Relaxed structures: P63/mmc InSe(0001) on I41/amd GdVO4(100)

6 cells of InSe(0001) on 2 of GdVO4(100), with [1-100] along [010]; the film is strained by +4.6% and +2.7% in the plane and −2.4% along its normal. The learned potential PET-MAD placed the film on the substrate, for up to three pairs of terminations. DFT then relaxed up to 6 Å on each side of the interface, with the rest of the substrate held and the rest of the film rigid, and the same atoms of each slab alone.

The interface (24 Gd, 36 In, 96 O, 36 Se and 24 V atoms), relaxed in r2SCAN+rVV10:
216
Lattice="0 7.1589 0 -12.6334 0 0 0 0 57.6" pbc="T T F"
O -6.734 0 6.677
O -0.417 0 6.677
O -7.475 3.576 6.676
O -1.158 3.576 6.676
O -9.034 1.302 7.808
O -2.718 1.302 7.808
O -11.49 2.271 7.807
O -5.173 2.271 7.807
O -11.491 4.884 7.803
O -5.174 4.884 7.803
O -9.031 5.85 7.806
O -2.715 5.85 7.806
V -12.632 3.577 7.86
V -6.315 3.577 7.86
V -7.893 7.156 7.862
V -1.576 7.156 7.862
Gd -9.424 3.575 7.993
Gd -3.107 3.575 7.993
Gd -11.102 7.156 7.992
Gd -4.786 7.156 7.992
O -7.388 3.579 9.234
O -1.071 3.579 9.234
O -6.82 7.153 9.235
O -0.503 7.153 9.235
O -9.945 3.58 10.159
O -3.628 3.58 10.159
O -10.581 7.155 10.16
O -4.264 7.155 10.16
V -9.466 0 11.465
V -3.15 0 11.465
O -8.38 1.313 11.473
O -2.063 1.313 11.473
O -12.145 2.265 11.474
O -5.828 2.265 11.474
V -11.06 3.579 11.464
Gd -7.889 3.579 11.451
V -4.744 3.579 11.464
Gd -1.572 3.579 11.451
O -12.149 4.891 11.475
O -5.832 4.891 11.475
O -8.38 5.845 11.478
O -2.064 5.845 11.478
Gd -6.32 7.158 11.453
Gd -0.004 7.158 11.453
O -10.567 0 12.763
O -4.25 0 12.763
O -9.962 3.579 12.763
O -3.646 3.579 12.763
O -6.804 0 13.711
O -0.487 0 13.711
O -7.409 3.579 13.711
O -1.092 3.579 13.711
Gd -11.054 0 15.027
V -7.896 0 15.027
Gd -4.737 0 15.027
V -1.579 0 15.027
O -8.988 1.316 15.027
O -2.671 1.316 15.027
O -11.541 2.263 15.027
O -5.225 2.263 15.027
Gd -9.475 3.579 15.027
V -6.317 3.579 15.027
Gd -3.158 3.579 15.027
V 0 3.579 15.027
O -11.541 4.895 15.027
O -5.225 4.895 15.027
O -8.988 5.843 15.027
O -2.671 5.843 15.027
O -6.804 0 16.343
O -0.487 0 16.343
O -7.409 3.579 16.343
O -1.092 3.579 16.343
O -10.567 0 17.29
O -4.25 0 17.29
O -9.962 3.579 17.29
O -3.646 3.579 17.29
V -9.475 0 18.606
Gd -6.317 0 18.606
V -3.158 0 18.606
Gd 0 0 18.606
O -8.383 1.316 18.606
O -2.066 1.316 18.606
O -12.146 2.263 18.606
O -5.83 2.263 18.606
V -11.054 3.579 18.606
Gd -7.896 3.579 18.606
V -4.737 3.579 18.606
Gd -1.579 3.579 18.606
O -12.146 4.895 18.606
O -5.83 4.895 18.606
O -8.383 5.843 18.606
O -2.066 5.843 18.606
O -10.567 0 19.922
O -4.25 0 19.922
O -9.962 3.579 19.922
O -3.646 3.579 19.922
O -6.804 0 20.869
O -0.487 0 20.869
O -7.409 3.579 20.869
O -1.092 3.579 20.869
V -7.89 0.006 22.182
Gd -4.728 0.002 22.197
O -8.974 1.317 22.162
O -2.665 1.305 22.192
O -11.556 2.262 22.162
O -5.232 2.274 22.192
Gd -9.486 3.582 22.197
V -6.323 3.586 22.183
Gd -3.169 3.577 22.197
V -0.006 3.573 22.182
O -11.548 4.885 22.192
O -5.239 4.897 22.162
O -2.658 5.841 22.161
O -8.981 5.853 22.192
Gd -11.044 7.156 22.197
V -1.574 7.152 22.182
O -6.789 0.028 23.495
O -7.425 3.608 23.495
O -1.108 3.551 23.495
O -0.473 7.13 23.495
O -10.555 0.105 24.439
O -9.977 3.472 24.44
O -3.66 3.686 24.439
O -4.238 7.053 24.44
Gd -6.287 0.003 25.716
O -2.025 1.3 25.693
O -5.873 2.28 25.693
Gd -7.928 3.58 25.716
Gd -1.613 3.577 25.715
O -12.19 4.878 25.693
O -8.342 5.858 25.694
Gd -12.602 7.155 25.715
V -3.162 0.007 25.791
V -11.054 3.584 25.79
V -4.736 3.575 25.79
V -9.479 7.152 25.791
O -8.354 1.302 25.991
O -12.178 2.276 25.988
O -5.862 4.883 25.991
O -2.038 5.856 25.988
O -4.291 0.157 27.002
O -3.607 3.432 26.999
O -9.925 3.732 27.001
O -10.609 7.007 27
Se -6.131 1.823 29.245
Se -1.821 1.811 29.246
Se -12.451 5.392 29.242
Se -8.142 5.403 29.249
Se -10.303 1.787 29.335
Se -3.975 5.365 29.336
In -3.982 0.641 30.381
In -10.293 4.221 30.382
In -12.399 0.617 30.488
In -8.193 0.633 30.483
In -6.083 4.211 30.486
In -1.875 4.197 30.485
In -3.979 0.644 33.207
In -10.297 4.224 33.207
In -12.406 0.626 33.266
In -8.188 0.627 33.264
In -6.089 4.206 33.266
In -1.87 4.206 33.265
Se -10.297 1.81 34.424
Se -6.085 1.81 34.424
Se -1.874 1.81 34.424
Se -12.402 5.389 34.424
Se -8.191 5.389 34.424
Se -3.98 5.389 34.424
Se -12.402 0.637 37.504
Se -8.191 0.637 37.504
Se -3.98 0.637 37.504
Se -10.296 4.216 37.504
Se -6.085 4.216 37.504
Se -1.874 4.216 37.504
In -10.297 1.816 38.691
In -6.085 1.816 38.691
In -1.874 1.816 38.691
In -12.402 5.396 38.691
In -8.191 5.396 38.691
In -3.98 5.396 38.691
In -10.299 1.816 41.489
In -6.088 1.816 41.489
In -1.877 1.816 41.489
In -12.404 5.395 41.489
In -8.193 5.395 41.489
In -3.982 5.395 41.489
Se -12.405 0.636 42.675
Se -8.194 0.636 42.675
Se -3.983 0.636 42.675
Se -10.3 4.216 42.675
Se -6.088 4.216 42.675
Se -1.877 4.216 42.675
Se -10.296 1.81 45.755
Se -6.085 1.81 45.755
Se -1.873 1.81 45.755
Se -12.401 5.389 45.755
Se -8.19 5.389 45.755
Se -3.979 5.389 45.755
In -12.401 0.63 46.942
In -8.19 0.63 46.942
In -3.979 0.63 46.942
In -10.296 4.21 46.942
In -6.085 4.21 46.942
In -1.874 4.21 46.942
In -12.395 0.639 49.746
In -8.183 0.639 49.746
In -3.972 0.639 49.746
In -10.289 4.218 49.746
In -6.078 4.218 49.746
In -1.867 4.218 49.746
Se -10.289 1.815 50.933
Se -6.077 1.815 50.933
Se -1.866 1.815 50.933
Se -12.394 5.394 50.933
Se -8.183 5.394 50.933
Se -3.972 5.394 50.933

The strained slab of P63/mmc InSe(0001) alone (36 In and 36 Se atoms), relaxed in r2SCAN+rVV10:
72
Lattice="0 7.1589 0 -12.6334 0 0 0 0 35.84" pbc="T T F"
Se -10.299 1.813 7.079
Se -6.088 1.809 7.081
Se -1.877 1.81 7.082
Se -12.403 5.389 7.079
Se -8.195 5.388 7.08
Se -3.981 5.389 7.081
In -12.404 0.632 8.268
In -8.195 0.631 8.269
In -3.983 0.632 8.27
In -10.3 4.211 8.271
In -6.088 4.211 8.269
In -1.875 4.212 8.27
In -12.408 0.624 11.069
In -8.199 0.625 11.069
In -3.988 0.625 11.071
In -10.304 4.205 11.071
In -6.094 4.205 11.071
In -1.881 4.204 11.07
Se -10.304 1.804 12.253
Se -6.093 1.804 12.253
Se -1.882 1.804 12.253
Se -12.41 5.383 12.253
Se -8.199 5.383 12.253
Se -3.988 5.383 12.253
Se -12.41 0.631 15.333
Se -8.198 0.631 15.333
Se -3.987 0.631 15.333
Se -10.304 4.211 15.333
Se -6.093 4.211 15.333
Se -1.882 4.211 15.333
In -10.304 1.811 16.52
In -6.093 1.811 16.52
In -1.882 1.811 16.52
In -12.41 5.39 16.52
In -8.199 5.39 16.52
In -3.988 5.39 16.52
In -10.306 1.81 19.318
In -6.095 1.81 19.318
In -1.884 1.81 19.318
In -12.412 5.39 19.318
In -8.201 5.39 19.318
In -3.99 5.39 19.318
Se -12.413 0.631 20.504
Se -8.202 0.631 20.504
Se -3.991 0.631 20.504
Se -10.307 4.21 20.504
Se -6.096 4.21 20.504
Se -1.885 4.21 20.504
Se -10.304 1.804 23.584
Se -6.092 1.804 23.584
Se -1.881 1.804 23.584
Se -12.409 5.384 23.584
Se -8.198 5.384 23.584
Se -3.987 5.384 23.584
In -12.409 0.625 24.77
In -8.198 0.625 24.77
In -3.987 0.625 24.77
In -10.304 4.204 24.77
In -6.093 4.204 24.77
In -1.881 4.204 24.77
In -12.402 0.633 27.575
In -8.191 0.633 27.575
In -3.98 0.633 27.575
In -10.297 4.213 27.575
In -6.086 4.213 27.575
In -1.875 4.213 27.575
Se -10.296 1.81 28.761
Se -6.085 1.81 28.761
Se -1.874 1.81 28.761
Se -12.402 5.389 28.761
Se -8.191 5.389 28.761
Se -3.98 5.389 28.761
